Relaxed structures: InAs/In0.25Al0.75Sb on AlAs0.25Sb0.75(001)

Each layer is strained to the substrate's lattice, and an alloy is one quasirandom cell.

Bulk In0.25Al0.75Sb, strained in its (001) plane (12 Al, 4 In and 16 Sb atoms), relaxed in r2SCAN+rVV10:
32
Lattice="8.5419 0 0 0 8.5419 0 0 0 12.9184" pbc="T T T"
Al 4.317 4.289 0.786
Al 8.491 4.294 0.783
Al 4.327 8.521 0.787
In 8.49 8.521 0.786
Sb 2.13 4.273 2.261
Sb 2.221 8.54 2.344
Sb 6.405 4.282 2.444
Sb 6.323 8.534 2.528
In 2.144 2.159 4.059
Al 6.395 2.155 4.061
In 2.145 6.383 4.062
Al 6.396 6.389 4.059
Sb 4.353 2.145 5.742
Sb 8.46 2.138 5.726
Sb 4.364 6.396 5.727
Sb 8.45 6.405 5.711
Al 4.307 4.28 7.288
Al 8.501 4.281 7.29
Al 4.309 8.531 7.288
Al 8.504 8.532 7.288
Sb 2.143 4.352 8.792
Sb 2.137 8.461 8.808
Sb 6.405 0.001 8.918
Sb 6.393 4.27 8.902
In 2.157 2.144 10.48
Al 6.386 2.146 10.474
Al 2.157 6.395 10.472
Al 6.391 6.396 10.473
Sb 8.535 6.324 12.006
Sb 8.446 2.219 12.09
Sb 4.286 6.406 12.088
Sb 4.37 2.132 12.171

A superlattice of the two layers (17 Al, 24 As, 31 In and 24 Sb atoms), relaxed in r2SCAN:
96
Lattice="8.5418 0 0 0 8.5418 0 0 0 37.7864" pbc="T T T"
In 4.29 0.004 0.785
In 8.521 0.004 0.777
In 4.29 4.267 0.823
In 8.521 4.267 0.786
As 2.132 0.003 2.294
As 6.408 0.002 2.342
As 2.125 4.268 2.31
As 6.416 4.269 2.359
In 2.132 2.132 3.85
In 2.132 6.41 3.845
In 6.409 2.132 3.878
In 6.409 6.41 3.875
As 0.007 2.134 5.397
As 4.263 2.135 5.392
As 0.008 6.408 5.394
As 4.263 6.407 5.39
In 0.004 0 6.927
In 4.267 0 6.926
In 0.004 4.271 6.926
In 4.267 4.271 6.926
As 2.135 0 8.458
As 6.408 0 8.454
As 2.135 4.271 8.462
As 6.407 4.271 8.458
In 2.133 2.132 9.989
In 6.41 2.133 9.992
In 2.133 6.409 9.989
In 6.41 6.409 9.992
As 0.004 2.132 11.531
As 4.268 2.125 11.516
As 0.004 6.41 11.53
As 4.268 6.416 11.516
In 4.265 4.271 13.026
In 0.008 -0.001 13.073
In 4.265 -0.001 13.065
In 0.008 4.271 13.059
As 2.14 0 14.625
As 6.404 0.001 14.593
As 2.156 4.27 14.586
As 6.389 4.27 14.552
In 2.159 2.152 16.146
In 6.388 2.153 16.1
In 2.159 6.389 16.144
In 6.387 6.388 16.096
As 8.52 2.231 17.626
As 8.519 6.309 17.626
As 4.298 2.138 17.714
As 4.3 6.404 17.717
Al 4.315 0 19.026
In 8.497 0 19.049
Al 4.309 4.271 19.034
Al 8.5 4.271 19.018
Sb 2.128 4.27 20.508
Sb 2.229 0.001 20.598
Sb 6.409 4.262 20.671
Sb 6.312 0.01 20.761
In 2.145 2.164 22.302
Al 6.393 2.159 22.303
In 2.146 6.379 22.297
Al 6.395 6.385 22.267
Sb 4.372 6.395 23.948
Sb 8.441 6.404 23.93
Sb 4.354 2.146 23.978
Sb 8.458 2.138 23.959
Al 4.308 4.284 25.513
Al 8.499 4.284 25.511
Al 4.31 8.528 25.51
Al 8.501 8.528 25.508
Sb 2.142 4.353 27.009
Sb 2.136 8.459 27.023
Sb 6.405 0.001 27.134
Sb 6.394 4.271 27.12
In 2.156 2.143 28.693
Al 6.387 2.145 28.685
Al 2.156 6.396 28.683
Al 6.392 6.397 28.684
Sb 8.534 6.326 30.211
Sb 8.443 2.217 30.3
Sb 4.287 6.407 30.29
Sb 4.373 2.131 30.378
Al 4.319 4.292 31.9
Al 8.487 4.297 31.9
Al 4.329 8.518 31.906
In 8.485 8.517 31.912
Sb 2.131 4.276 33.363
Sb 2.224 8.538 33.455
Sb 6.403 4.292 33.561
Sb 6.317 8.525 33.653
In 2.148 2.164 35.159
Al 6.39 2.16 35.164
In 2.148 6.379 35.168
Al 6.39 6.384 35.197
Sb 8.457 2.14 36.79
Sb 4.353 2.157 36.823
Sb 4.347 6.385 36.84
Sb 8.464 6.402 36.806
